Relaxed structures from a DFT study of the reaction O-SiMe3* + MgCp2 → O-Mg(C5H5)* + Si(C5H5)Me3 (inhibitor's displacement; following O-H* + SiMe3(NMe2) → O-SiMe3* + HNMe2; the grafted Si is bonded to one O of the surface) on α-cristobalite SiO2(101) with 4.9 single silanols per nm²

They can include metastable forms and reference structures, such as a clean host or a free molecule. Learned potentials proposed many of the starting structures, and made any amorphous part.

A slab (C13H34MgO64Si33), relaxed in r2SCAN+rVV10 with the first 40 atoms held:
145
Lattice="12.8567 0 0 -2.0524 12.6918 0 0 0 27.5" pbc="T T F"
H 7.08 2.814 6
H 3.353 5.987 6
H -0.375 9.16 6
H 8.755 12.333 6
H 1.73 0.184 6.474
H 10.859 3.357 6.474
H 7.132 6.53 6.474
H 3.405 9.703 6.474
O 5.86 1.102 7.332
O 2.133 4.275 7.332
O 11.262 7.448 7.332
O 7.535 10.621 7.332
Si 6.589 2.542 7.355
Si 2.862 5.715 7.355
Si -0.866 8.888 7.355
Si 8.264 12.061 7.355
Si 2.254 0.294 7.843
O 9.266 0.518 7.774
Si 11.383 3.467 7.843
O 5.539 3.691 7.774
Si 7.656 6.64 7.843
O 1.812 6.864 7.774
Si 3.929 9.813 7.843
O 10.942 10.037 7.774
O 0 2.816 7.898
O 9.129 5.989 7.898
O 5.402 9.162 7.898
O 1.675 12.335 7.898
Si 5.232 0.017 8.345
O 2.383 1.84 8.29
Si 1.505 3.19 8.345
O 11.512 5.013 8.29
Si 10.634 6.363 8.345
O 7.785 8.186 8.29
Si 6.907 9.536 8.345
O 4.058 11.358 8.29
O 7.806 2.577 8.414
O 4.078 5.75 8.414
O 0.351 8.923 8.414
O 9.48 12.096 8.414
Si 9.111 1.722 8.847
Si 10.774 11.237 8.848
O 10.408 2.68 8.864
Si 5.38 4.894 8.852
O 6.68 5.85 8.862
Si 1.65 8.065 8.854
O 2.952 9.022 8.864
O -0.774 12.186 8.867
O 1.529 3.824 9.826
O 10.673 7.009 9.82
O 6.936 10.185 9.822
O 5.212 0.609 9.855
O 8.952 1.144 10.345
O 1.469 7.481 10.35
O 10.51 10.659 10.33
O 5.213 4.325 10.354
O 9.232 5.323 11.218
O 5.477 8.506 11.207
Si 4.59 0.391 11.333
O 0.15 2.103 11.252
Si 0.885 3.547 11.275
Si 10.011 6.741 11.259
Si 6.279 9.909 11.261
O 1.729 11.685 11.377
O -0.17 4.723 11.619
O 8.978 7.93 11.601
O 5.264 11.109 11.635
O 3.625 1.628 11.712
Si 11.053 10.805 11.845
Si 9.461 1.364 11.867
Si 5.707 4.548 11.881
Si 1.947 7.669 11.886
O -0.348 10.127 11.946
O 10.919 0.732 12.125
O 7.174 3.918 12.127
O 3.431 7.076 12.117
O 9.57 2.925 12.251
O 5.836 6.115 12.251
O 2.034 9.225 12.304
O -1.635 12.356 12.269
O 5.794 0.382 12.42
Si 12.477 1.063 12.386
O 2.046 3.602 12.393
Si 8.723 4.293 12.367
O 11.173 6.751 12.384
Si 4.972 7.473 12.357
O 7.433 9.911 12.391
Si 1.141 10.574 12.403
Si -0.376 5.87 12.746
Si 5.095 12.269 12.742
O 8.391 0.599 12.804
Si 3.385 2.797 12.817
O 4.654 3.798 12.843
O 0.916 6.84 12.821
Si 8.749 9.043 12.755
O 10.02 10.039 12.83
O 8.95 4.978 13.829
O 5.19 8.186 13.81
O -0.157 1.73 13.853
O 1.165 11.159 13.895
H 0.728 1.66 14.235
H 6.482 2.239 14.157
H 9.854 4.931 14.171
O -0.743 5.19 14.179
H 6.079 8.1 14.181
O 8.395 8.321 14.168
O 5.012 11.59 14.241
O 3.051 2.214 14.287
H 8.783 7.456 14.342
H 5.169 10.636 14.291
H -0.284 4.378 14.421
H 8.119 11.559 14.403
H -0.06 8.385 14.649
H 3.79 1.941 14.858
H -1.381 9.54 14.892
H 4.885 0.236 15.011
C 6.389 1.881 15.171
C -0.425 9.193 15.288
Si 0.814 10.576 15.424
C 7.85 11.756 15.43
H 2.824 9.147 15.507
C 5.5 0.873 15.633
H 10.674 1.13 15.73
H -0.851 12.311 15.929
Mg 7.777 0.08 15.973
C 10.157 0.268 16.128
C 2.41 9.938 16.139
H 6.866 9.862 16.083
H 3.156 10.732 16.216
C 7.102 2.375 16.29
H 7.839 3.164 16.267
H -0.613 8.767 16.278
C 7.166 10.878 16.304
H 2.813 0.158 16.431
C 0.091 11.99 16.384
C 5.688 0.734 17.031
H 2.26 9.521 17.138
C 9.644 0.128 17.441
C 6.668 1.67 17.433
H -0.136 11.686 17.409
C 7.001 11.539 17.549
H 5.162 0.048 17.68
H 9.682 0.876 18.219
H 7.028 1.811 18.441
H 6.536 11.125 18.431

A slab (C13H34MgO64Si33), relaxed in r2SCAN+rVV10 with the first 40 atoms held:
145
Lattice="12.8567 0 0 -2.0524 12.6918 0 0 0 27.5" pbc="T T F"
H 7.08 2.814 6
H 3.353 5.987 6
H -0.375 9.16 6
H 8.755 12.333 6
H 1.73 0.184 6.474
H 10.859 3.357 6.474
H 7.132 6.53 6.474
H 3.405 9.703 6.474
O 5.86 1.102 7.332
O 2.133 4.275 7.332
O 11.262 7.448 7.332
O 7.535 10.621 7.332
Si 6.589 2.542 7.355
Si 2.862 5.715 7.355
Si -0.866 8.888 7.355
Si 8.264 12.061 7.355
Si 2.254 0.294 7.843
O 9.266 0.518 7.774
Si 11.383 3.467 7.843
O 5.539 3.691 7.774
Si 7.656 6.64 7.843
O 1.812 6.864 7.774
Si 3.929 9.813 7.843
O 10.942 10.037 7.774
O 0 2.816 7.898
O 9.129 5.989 7.898
O 5.402 9.162 7.898
O 1.675 12.335 7.898
Si 5.232 0.017 8.345
O 2.383 1.84 8.29
Si 1.505 3.19 8.345
O 11.512 5.013 8.29
Si 10.634 6.363 8.345
O 7.785 8.186 8.29
Si 6.907 9.536 8.345
O 4.058 11.358 8.29
O 7.806 2.577 8.414
O 4.078 5.75 8.414
O 0.351 8.923 8.414
O 9.48 12.096 8.414
Si 9.102 1.72 8.849
Si 5.382 4.897 8.843
O 10.41 2.669 8.865
O 6.681 5.852 8.863
Si 1.651 8.067 8.852
O 2.953 9.021 8.863
Si 10.775 11.238 8.852
O -0.774 12.189 8.866
O 5.264 0.614 9.847
O 10.674 6.991 9.829
O 6.939 10.181 9.82
O 1.523 3.787 9.85
O 8.856 1.164 10.342
O 5.213 4.321 10.339
O 10.54 10.668 10.342
O 1.469 7.492 10.351
O 9.276 5.254 11.216
O 5.499 8.492 11.215
Si 4.653 0.348 11.315
O 0.118 2.086 11.288
Si 0.894 3.504 11.31
Si 10.028 6.689 11.272
Si 6.289 9.906 11.266
O 1.788 11.644 11.315
O 8.982 7.862 11.632
O 5.269 11.099 11.631
O 3.645 1.563 11.672
O -0.121 4.699 11.695
O 10.869 0.633 11.945
Si 9.408 1.304 11.854
Si 5.733 4.542 11.854
Si 1.968 7.672 11.88
Si 11.065 10.803 11.867
O -0.316 10.165 11.979
O 7.188 3.886 12.084
O 3.445 7.052 12.09
O 5.859 6.101 12.246
O 9.574 2.856 12.301
O 2.063 9.222 12.318
O -1.673 12.348 12.334
O 5.807 0.363 12.444
Si 12.379 1.022 12.366
O 2.068 3.495 12.428
Si 8.737 4.238 12.364
O 11.186 6.688 12.399
Si 4.984 7.455 12.352
O 7.46 9.888 12.377
Si 1.192 10.585 12.389
O 8.389 0.544 12.84
Si 3.448 2.734 12.758
O 4.658 3.796 12.797
Si -0.336 5.869 12.801
O 0.939 6.862 12.826
Si 8.761 9.009 12.756
O 10.049 9.985 12.824
Si 5.093 12.206 12.807
O 8.91 4.953 13.818
O 5.146 8.142 13.821
O 12.49 1.62 13.87
O 1.276 11.237 13.858
H 12.024 2.436 14.072
H 2.611 5.309 14.162
H 6.043 8.172 14.182
O 8.405 8.319 14.185
H 3.744 1.183 14.343
O 3.391 2.081 14.27
H 9.759 4.85 14.264
O -0.64 5.233 14.261
H 4.755 10.561 14.278
O 4.962 11.501 14.252
H 6.61 2.417 14.377
H 8.763 7.44 14.35
H -0.009 8.5 14.667
H 0.111 5.06 14.859
H -1.292 9.698 14.898
H 1.167 3.23 15.144
C 2.553 4.99 15.192
C -0.344 9.33 15.295
C 6.279 2.488 15.403
H 2.922 9.182 15.427
Si 0.951 10.662 15.403
C 1.745 3.941 15.717
H 5.487 0.45 15.805
H -0.478 12.63 15.841
Mg 4.046 3.29 15.994
H 6.83 4.575 15.953
C 2.528 9.957 16.091
C 5.661 1.46 16.15
C 6.39 3.629 16.234
H 3.941 6.409 16.201
H 3.298 10.72 16.223
C 3.257 5.575 16.273
H -0.535 8.924 16.292
C 0.333 12.123 16.372
H 3.177 0.16 16.567
C 1.977 3.872 17.112
H 2.351 9.487 17.062
H -0.055 11.8 17.342
C 5.384 1.964 17.447
C 5.85 3.301 17.501
C 2.9 4.888 17.452
H 1.514 3.175 17.796
H 4.941 1.415 18.266
H 5.793 3.956 18.357
H 3.273 5.096 18.443

A slab (C13H34MgO64Si33), relaxed in r2SCAN+rVV10 with the first 40 atoms held:
145
Lattice="12.8567 0 0 -2.0524 12.6918 0 0 0 27.5" pbc="T T F"
H 7.08 2.814 6
H 3.353 5.987 6
H -0.375 9.16 6
H 8.755 12.333 6
H 1.73 0.184 6.474
H 10.859 3.357 6.474
H 7.132 6.53 6.474
H 3.405 9.703 6.474
O 5.86 1.102 7.332
O 2.133 4.275 7.332
O 11.262 7.448 7.332
O 7.535 10.621 7.332
Si 6.589 2.542 7.355
Si 2.862 5.715 7.355
Si -0.866 8.888 7.355
Si 8.264 12.061 7.355
Si 2.254 0.294 7.843
O 9.266 0.518 7.774
Si 11.383 3.467 7.843
O 5.539 3.691 7.774
Si 7.656 6.64 7.843
O 1.812 6.864 7.774
Si 3.929 9.813 7.843
O 10.942 10.037 7.774
O 0 2.816 7.898
O 9.129 5.989 7.898
O 5.402 9.162 7.898
O 1.675 12.335 7.898
Si 5.232 0.017 8.345
O 2.383 1.84 8.29
Si 1.505 3.19 8.345
O 11.512 5.013 8.29
Si 10.634 6.363 8.345
O 7.785 8.186 8.29
Si 6.907 9.536 8.345
O 4.058 11.358 8.29
O 7.806 2.577 8.414
O 4.078 5.75 8.414
O 0.351 8.923 8.414
O 9.48 12.096 8.414
Si 9.11 1.721 8.847
Si 10.774 11.237 8.848
O 10.408 2.679 8.864
Si 5.38 4.894 8.852
O 6.68 5.85 8.862
Si 1.65 8.065 8.854
O 2.952 9.022 8.864
O -0.774 12.186 8.867
O 1.529 3.825 9.825
O 10.671 7.009 9.82
O 6.935 10.186 9.821
O 5.211 0.61 9.854
O 8.95 1.141 10.345
O 1.469 7.482 10.35
O 10.513 10.657 10.33
O 5.214 4.325 10.355
O 9.231 5.326 11.223
O 5.48 8.507 11.207
Si 4.591 0.394 11.334
O 0.148 2.108 11.253
Si 0.885 3.551 11.274
Si 10.01 6.744 11.261
Si 6.279 9.912 11.261
O 1.732 11.687 11.382
O -0.169 4.728 11.618
O 8.98 7.935 11.603
O 5.261 11.109 11.636
O 3.625 1.63 11.712
Si 11.056 10.808 11.844
Si 9.461 1.362 11.866
Si 5.708 4.548 11.882
Si 1.95 7.67 11.885
O -0.345 10.129 11.949
O 10.92 0.73 12.123
O 7.174 3.917 12.13
O 3.433 7.077 12.115
O 9.569 2.923 12.247
O 5.838 6.116 12.25
O 2.036 9.226 12.303
O -1.631 12.359 12.262
O 5.798 0.389 12.417
Si 12.477 1.064 12.384
O 2.046 3.606 12.392
Si 8.723 4.292 12.369
O 11.174 6.755 12.385
Si 4.974 7.474 12.357
O 7.434 9.916 12.39
Si 1.144 10.575 12.406
Si -0.375 5.874 12.745
Si 5.094 12.27 12.743
O 8.395 0.595 12.806
Si 3.384 2.799 12.817
O 4.654 3.8 12.844
O 0.919 6.842 12.821
Si 8.75 9.05 12.756
O 10.021 10.045 12.831
O 8.952 4.969 13.834
O 5.19 8.187 13.81
O -0.158 1.725 13.854
O 1.169 11.157 13.899
H 0.73 1.662 14.231
H 6.491 2.233 14.161
H 9.858 4.926 14.171
O -0.743 5.194 14.179
H 6.079 8.105 14.182
O 8.39 8.333 14.17
O 5.003 11.591 14.241
O 3.046 2.217 14.286
H 5.158 10.638 14.293
H -0.276 4.39 14.428
H 8.797 7.482 14.365
H 8.08 11.494 14.467
H -0.012 8.359 14.667
H 3.783 1.937 14.857
H -1.35 9.502 14.869
H 4.875 0.24 15.009
C 6.385 1.88 15.176
C -0.398 9.171 15.288
Si 0.825 10.567 15.427
H 2.847 9.155 15.508
C 7.804 11.707 15.489
C 5.485 0.879 15.634
H 10.65 1.078 15.766
H -0.862 12.279 15.943
Mg 7.743 0.071 15.992
C 2.425 9.94 16.142
C 10.118 0.228 16.171
H 6.778 9.84 16.157
H 3.166 10.737 16.23
C 7.085 2.379 16.301
H 7.825 3.166 16.283
H -0.6 8.757 16.28
H 2.799 0.151 16.427
C 7.097 10.852 16.368
C 0.088 11.973 16.39
C 5.656 0.748 17.035
H 2.272 9.515 17.137
C 6.634 1.683 17.443
H -0.123 11.669 17.418
C 9.591 0.114 17.48
C 6.93 11.535 17.601
H 5.122 0.066 17.681
H 9.631 0.872 18.248
H 6.984 1.829 18.454
H 6.451 11.143 18.486

A slab (C13H34MgO64Si33), relaxed in r2SCAN+rVV10 with the first 40 atoms held:
145
Lattice="12.8567 0 0 -2.0524 12.6918 0 0 0 27.5" pbc="T T F"
H 7.08 2.814 6
H 3.353 5.987 6
H -0.375 9.16 6
H 8.755 12.333 6
H 1.73 0.184 6.474
H 10.859 3.357 6.474
H 7.132 6.53 6.474
H 3.405 9.703 6.474
O 5.86 1.102 7.332
O 2.133 4.275 7.332
O 11.262 7.448 7.332
O 7.535 10.621 7.332
Si 6.589 2.542 7.355
Si 2.862 5.715 7.355
Si -0.866 8.888 7.355
Si 8.264 12.061 7.355
Si 2.254 0.294 7.843
O 9.266 0.518 7.774
Si 11.383 3.467 7.843
O 5.539 3.691 7.774
Si 7.656 6.64 7.843
O 1.812 6.864 7.774
Si 3.929 9.813 7.843
O 10.942 10.037 7.774
O 0 2.816 7.898
O 9.129 5.989 7.898
O 5.402 9.162 7.898
O 1.675 12.335 7.898
Si 5.232 0.017 8.345
O 2.383 1.84 8.29
Si 1.505 3.19 8.345
O 11.512 5.013 8.29
Si 10.634 6.363 8.345
O 7.785 8.186 8.29
Si 6.907 9.536 8.345
O 4.058 11.358 8.29
O 7.806 2.577 8.414
O 4.078 5.75 8.414
O 0.351 8.923 8.414
O 9.48 12.096 8.414
Si 9.106 1.722 8.843
O 10.41 2.674 8.865
Si 5.38 4.892 8.853
O 6.681 5.849 8.862
Si 1.649 8.064 8.853
O 2.952 9.019 8.865
Si 10.775 11.238 8.85
O -0.775 12.188 8.867
O 5.234 0.626 9.844
O 1.537 3.807 9.834
O 10.683 7.017 9.818
O 6.936 10.174 9.826
O 8.896 1.152 10.334
O 1.457 7.476 10.347
O 10.531 10.669 10.343
O 5.214 4.32 10.354
O 9.296 5.289 11.201
O 5.509 8.498 11.247
Si 4.621 0.389 11.322
O 0.194 2.106 11.324
Si 0.935 3.545 11.304
Si 10.04 6.723 11.26
Si 6.291 9.915 11.277
O 1.765 11.674 11.323
O -0.12 4.724 11.643
O 8.984 7.889 11.621
O 5.278 11.113 11.641
O 3.626 1.607 11.693
Si 9.447 1.339 11.84
Si 5.737 4.528 11.874
Si 1.963 7.66 11.874
Si 11.069 10.807 11.861
O 10.912 0.679 11.979
O -0.319 10.154 11.971
O 7.214 3.912 12.084
O 3.441 7.047 12.078
O 9.599 2.892 12.255
Si 8.76 4.268 12.346
O 5.852 6.094 12.252
O 2.066 9.218 12.282
O -1.658 12.348 12.331
O 5.81 0.381 12.416
Si 12.432 1.051 12.383
O 2.111 3.609 12.405
O 11.204 6.748 12.384
Si 4.975 7.445 12.362
O 7.472 9.911 12.387
Si 1.192 10.579 12.367
O 8.407 0.584 12.811
Si 3.441 2.769 12.815
Si -0.344 5.873 12.759
O 0.937 6.858 12.839
Si 8.77 9.022 12.755
O 10.057 10 12.839
Si 5.102 12.258 12.78
O 4.717 3.755 12.851
O -0.259 1.762 13.841
O 8.971 4.971 13.805
O 5.113 8.114 13.842
O 1.285 11.188 13.849
H 8.083 11.754 14.1
H 9.872 4.925 14.156
O -0.705 5.188 14.194
H 6.012 8.2 14.186
O 8.438 8.319 14.188
O 3.286 2.172 14.31
H 8.711 7.399 14.288
O 5.054 11.607 14.263
H -0.287 4.343 14.389
H 4.542 10.8 14.377
H 2.497 1.654 14.489
H 12.222 1.28 14.593
H 0.241 8.39 14.938
H -1.1 9.528 14.854
C 8.434 12.261 14.985
H 8.929 1.132 15.3
C -0.19 9.281 15.405
H 3.112 9.31 15.445
Si 1.047 10.676 15.412
H 10.308 11.161 15.486
C 9.846 0.664 15.624
C 9.613 11.955 15.717
H -0.469 12.564 15.903
C 2.677 10.083 16.086
H 3.384 10.911 16.173
H 3.259 0.262 16.329
C 0.448 12.167 16.347
H -0.477 9.008 16.424
H 5.614 9.459 16.438
C 10.626 1.03 16.75
C 11.75 0.168 16.809
Mg 7.749 11.53 17.048
H 2.564 9.646 17.082
H 8.009 8.522 17.218
C 6.198 9.821 17.271
H 10.406 1.832 17.439
H 0.233 11.93 17.392
H 12.529 0.191 17.556
C 7.457 9.321 17.69
H 4.913 11.444 18.108
C 5.827 10.869 18.153
C 7.863 10.057 18.832
C 6.856 11.014 19.118
H 8.775 9.907 19.392
H 6.863 11.719 19.937

A slab (C3H24O64Si33), relaxed in r2SCAN+rVV10 with the first 40 atoms held:
124
Lattice="12.8567 0 0 -2.0524 12.6918 0 0 0 27.5" pbc="T T F"
H 7.08 2.814 6
H 3.353 5.987 6
H -0.375 9.16 6
H 8.755 12.333 6
H 1.73 0.184 6.474
H 10.859 3.357 6.474
H 7.132 6.53 6.474
H 3.405 9.703 6.474
O 5.86 1.102 7.332
O 2.133 4.275 7.332
O 11.262 7.448 7.332
O 7.535 10.621 7.332
Si 6.589 2.542 7.355
Si 2.862 5.715 7.355
Si -0.866 8.888 7.355
Si 8.264 12.061 7.355
Si 2.254 0.294 7.843
O 9.266 0.518 7.774
Si 11.383 3.467 7.843
O 5.539 3.691 7.774
Si 7.656 6.64 7.843
O 1.812 6.864 7.774
Si 3.929 9.813 7.843
O 10.942 10.037 7.774
O 0 2.816 7.898
O 9.129 5.989 7.898
O 5.402 9.162 7.898
O 1.675 12.335 7.898
Si 5.232 0.017 8.345
O 2.383 1.84 8.29
Si 1.505 3.19 8.345
O 11.512 5.013 8.29
Si 10.634 6.363 8.345
O 7.785 8.186 8.29
Si 6.907 9.536 8.345
O 4.058 11.358 8.29
O 7.806 2.577 8.414
O 4.078 5.75 8.414
O 0.351 8.923 8.414
O 9.48 12.096 8.414
Si 10.775 11.238 8.848
Si 9.108 1.72 8.852
O 10.408 2.677 8.863
Si 5.378 4.893 8.855
O 6.68 5.848 8.863
Si 1.649 8.066 8.854
O 2.953 9.019 8.864
O -0.773 12.187 8.867
O 5.253 0.618 9.844
O 1.53 3.831 9.824
O 10.668 7.011 9.819
O 6.925 10.178 9.823
O 10.523 10.664 10.334
O 8.941 1.149 10.353
O 5.196 4.328 10.359
O 1.451 7.501 10.356
O 0.126 2.128 11.243
O 9.206 5.342 11.215
O 5.468 8.525 11.245
Si 4.617 0.392 11.309
Si 0.874 3.564 11.268
Si 9.993 6.757 11.256
Si 6.262 9.939 11.27
O 1.752 11.683 11.328
O 3.615 1.621 11.629
O -0.167 4.75 11.613
O 8.973 7.958 11.595
O 5.258 11.152 11.616
Si 9.424 1.373 11.885
Si 5.678 4.543 11.892
Si 1.925 7.688 11.893
Si 11.047 10.833 11.853
O -0.345 10.176 11.984
O 10.893 0.757 12.142
O 7.15 3.934 12.138
O 3.403 7.085 12.116
O 9.543 2.942 12.249
O 5.788 6.11 12.271
O 2.02 9.241 12.326
O -1.656 12.389 12.265
O 5.777 0.407 12.433
Si 12.449 1.093 12.38
O 2.04 3.606 12.389
Si 8.699 4.31 12.364
O 11.153 6.762 12.385
Si 4.942 7.481 12.374
O 7.429 9.941 12.389
Si 1.159 10.611 12.388
Si -0.393 5.887 12.745
O 8.363 0.617 12.832
Si 3.367 2.756 12.756
O 4.63 3.76 12.845
O 0.889 6.869 12.832
Si 8.739 9.07 12.75
O 10.017 10.062 12.836
Si 5.076 12.268 12.785
O -0.162 1.768 13.845
O 8.93 5.008 13.821
O 5.113 8.171 13.842
O 1.233 11.259 13.861
H 0.757 1.768 14.151
O 3.002 2.058 14.183
H 9.833 4.959 14.162
O -0.754 5.186 14.172
H 6.013 8.208 14.192
O 8.399 8.343 14.165
O 4.961 11.569 14.238
H 8.73 7.448 14.298
H 4.732 10.635 14.271
H 3.445 1.23 14.397
H -0.36 4.328 14.359
H 0.077 8.474 14.728
H -1.246 9.634 14.894
C -0.297 9.309 15.327
Si 0.947 10.689 15.408
H 2.982 9.288 15.493
H -0.614 12.543 15.899
C 2.56 10.088 16.109
H 3.291 10.896 16.169
H -0.503 8.925 16.329
C 0.281 12.132 16.373
H 3.065 0.245 16.481
H 2.421 9.685 17.115
H 0.001 11.82 17.382

A slab (C5H20MgO64Si32), relaxed in r2SCAN+rVV10 with the first 40 atoms held:
122
Lattice="12.8567 0 0 -2.0524 12.6918 0 0 0 27.5" pbc="T T F"
H 7.08 2.814 6
H 3.353 5.987 6
H -0.375 9.16 6
H 8.755 12.333 6
H 1.73 0.184 6.474
H 10.859 3.357 6.474
H 7.132 6.53 6.474
H 3.405 9.703 6.474
O 5.86 1.102 7.332
O 2.133 4.275 7.332
O 11.262 7.448 7.332
O 7.535 10.621 7.332
Si 6.589 2.542 7.355
Si 2.862 5.715 7.355
Si -0.866 8.888 7.355
Si 8.264 12.061 7.355
Si 2.254 0.294 7.843
O 9.266 0.518 7.774
Si 11.383 3.467 7.843
O 5.539 3.691 7.774
Si 7.656 6.64 7.843
O 1.812 6.864 7.774
Si 3.929 9.813 7.843
O 10.942 10.037 7.774
O 0 2.816 7.898
O 9.129 5.989 7.898
O 5.402 9.162 7.898
O 1.675 12.335 7.898
Si 5.232 0.017 8.345
O 2.383 1.84 8.29
Si 1.505 3.19 8.345
O 11.512 5.013 8.29
Si 10.634 6.363 8.345
O 7.785 8.186 8.29
Si 6.907 9.536 8.345
O 4.058 11.358 8.29
O 7.806 2.577 8.414
O 4.078 5.75 8.414
O 0.351 8.923 8.414
O 9.48 12.096 8.414
Si 9.105 1.72 8.85
O 10.407 2.675 8.865
Si 5.376 4.889 8.855
O 6.678 5.847 8.865
Si 1.651 8.068 8.859
O 2.957 9.017 8.862
Si 10.78 11.238 8.854
O -0.777 12.195 8.863
O 5.278 0.673 9.81
O 1.524 3.823 9.83
O 10.647 7.001 9.826
O 6.905 10.171 9.831
O 5.182 4.298 10.346
O 8.917 1.146 10.352
O 1.461 7.532 10.373
O 10.579 10.666 10.351
Si 4.545 0.402 11.215
O 0.031 2.194 11.25
O 9.158 5.364 11.243
O 1.73 11.675 11.153
Si 0.852 3.593 11.274
Si 9.965 6.77 11.264
O 5.471 8.512 11.282
Si 6.249 9.93 11.281
O 3.528 1.618 11.511
O -0.137 4.825 11.606
O 8.961 7.991 11.595
O 5.227 11.14 11.63
Si 9.393 1.378 11.882
Si 5.63 4.496 11.891
Si 1.913 7.76 11.916
Si 11.073 10.881 11.881
O 7.113 3.912 12.15
O -0.316 10.279 12.117
O 10.849 0.757 12.161
O 3.376 7.128 12.174
O -1.681 12.453 12.246
O 9.499 2.943 12.251
O 5.727 6.063 12.259
O 2.04 9.316 12.322
O 5.71 0.452 12.351
Si 12.401 1.136 12.383
O 2.002 3.57 12.414
Si 8.654 4.315 12.378
O 11.119 6.777 12.397
Si 4.933 7.459 12.404
O 7.417 9.981 12.4
Si 1.221 10.729 12.399
Si 3.321 2.676 12.722
Si 8.742 9.113 12.745
Si 4.99 12.326 12.695
O 8.325 0.595 12.829
O 4.587 3.683 12.826
Si -0.397 5.943 12.752
O 0.85 6.966 12.849
O 10.013 10.105 12.835
O 8.886 4.989 13.844
O 1.532 11.501 13.752
O -0.222 1.801 13.854
O 5.18 8.098 13.878
H 3.211 0.882 14.042
O 3.03 1.839 14.087
H 0.681 1.739 14.194
H 9.793 4.951 14.177
O -0.743 5.217 14.168
H 6.099 8.116 14.18
O 8.385 8.395 14.164
O 4.637 11.662 14.183
H -0.335 4.363 14.345
H 8.777 7.533 14.341
H 5.361 11.238 14.659
Mg 2.838 10.993 15.03
H 3.008 8.054 15.737
C 2.957 9.011 16.233
H 0.769 9.35 16.473
H 5.109 9.529 16.494
C 1.782 9.691 16.631
C 4.07 9.801 16.622
C 2.163 10.908 17.247
C 3.581 10.976 17.245
H 1.494 11.644 17.668
H 4.179 11.767 17.674

A slab (C5H20MgO64Si32), relaxed in r2SCAN+rVV10 with the first 40 atoms held:
122
Lattice="12.8567 0 0 -2.0524 12.6918 0 0 0 27.5" pbc="T T F"
H 7.08 2.814 6
H 3.353 5.987 6
H -0.375 9.16 6
H 8.755 12.333 6
H 1.73 0.184 6.474
H 10.859 3.357 6.474
H 7.132 6.53 6.474
H 3.405 9.703 6.474
O 5.86 1.102 7.332
O 2.133 4.275 7.332
O 11.262 7.448 7.332
O 7.535 10.621 7.332
Si 6.589 2.542 7.355
Si 2.862 5.715 7.355
Si -0.866 8.888 7.355
Si 8.264 12.061 7.355
Si 2.254 0.294 7.843
O 9.266 0.518 7.774
Si 11.383 3.467 7.843
O 5.539 3.691 7.774
Si 7.656 6.64 7.843
O 1.812 6.864 7.774
Si 3.929 9.813 7.843
O 10.942 10.037 7.774
O 0 2.816 7.898
O 9.129 5.989 7.898
O 5.402 9.162 7.898
O 1.675 12.335 7.898
Si 5.232 0.017 8.345
O 2.383 1.84 8.29
Si 1.505 3.19 8.345
O 11.512 5.013 8.29
Si 10.634 6.363 8.345
O 7.785 8.186 8.29
Si 6.907 9.536 8.345
O 4.058 11.358 8.29
O 7.806 2.577 8.414
O 4.078 5.75 8.414
O 0.351 8.923 8.414
O 9.48 12.096 8.414
Si 9.106 1.72 8.849
O 10.407 2.675 8.865
Si 5.376 4.89 8.856
O 6.678 5.847 8.864
Si 1.65 8.068 8.859
O 2.957 9.017 8.862
Si 10.781 11.238 8.854
O -0.777 12.196 8.862
O 5.277 0.673 9.81
O 1.525 3.826 9.828
O 10.646 7.002 9.826
O 6.906 10.168 9.833
O 5.184 4.303 10.35
O 8.92 1.144 10.351
O 1.453 7.53 10.37
O 10.584 10.666 10.351
Si 4.547 0.402 11.216
O 0.033 2.196 11.245
O 9.154 5.37 11.245
O 1.733 11.674 11.157
Si 0.851 3.595 11.272
Si 9.964 6.774 11.264
O 5.471 8.513 11.289
Si 6.25 9.93 11.283
O 3.529 1.617 11.514
O -0.14 4.825 11.603
O 8.963 7.998 11.596
O 5.23 11.143 11.627
Si 9.396 1.38 11.88
Si 5.631 4.5 11.895
Si 1.91 7.756 11.912
Si 11.077 10.884 11.882
O -0.312 10.282 12.123
O 10.852 0.761 12.162
O 9.501 2.946 12.243
O 7.113 3.915 12.155
O 3.372 7.119 12.158
O -1.676 12.457 12.243
O 5.726 6.066 12.269
O 2.041 9.31 12.318
O 5.712 0.452 12.352
Si 12.405 1.139 12.381
O 2.002 3.573 12.411
Si 8.655 4.317 12.379
O 11.118 6.778 12.397
Si 4.924 7.459 12.406
O 7.417 9.983 12.403
Si 1.228 10.726 12.403
Si 3.32 2.679 12.722
Si 8.744 9.118 12.747
Si 4.995 12.329 12.692
O 8.329 0.599 12.828
O 4.587 3.684 12.828
Si -0.399 5.942 12.75
O 0.849 6.963 12.848
O 10.014 10.112 12.835
O -0.216 1.806 13.85
O 8.892 4.984 13.847
O 1.541 11.495 13.756
O 5.146 8.102 13.883
H 3.203 0.887 14.044
O 3.023 1.844 14.087
H 0.688 1.747 14.188
H 9.802 4.95 14.175
O -0.747 5.212 14.165
H 6.058 8.117 14.201
O 8.391 8.403 14.168
O 4.647 11.667 14.181
H -0.341 4.357 14.341
H 8.799 7.552 14.357
H 5.376 11.269 14.672
Mg 2.847 11.071 15.062
H 2.548 8.238 16.085
C 2.719 9.233 16.47
H 4.943 9.356 16.518
C 3.988 9.83 16.692
H 0.658 10.004 16.82
C 1.725 10.158 16.871
C 3.775 11.127 17.219
C 2.374 11.335 17.321
H 4.541 11.83 17.516
H 1.892 12.22 17.709
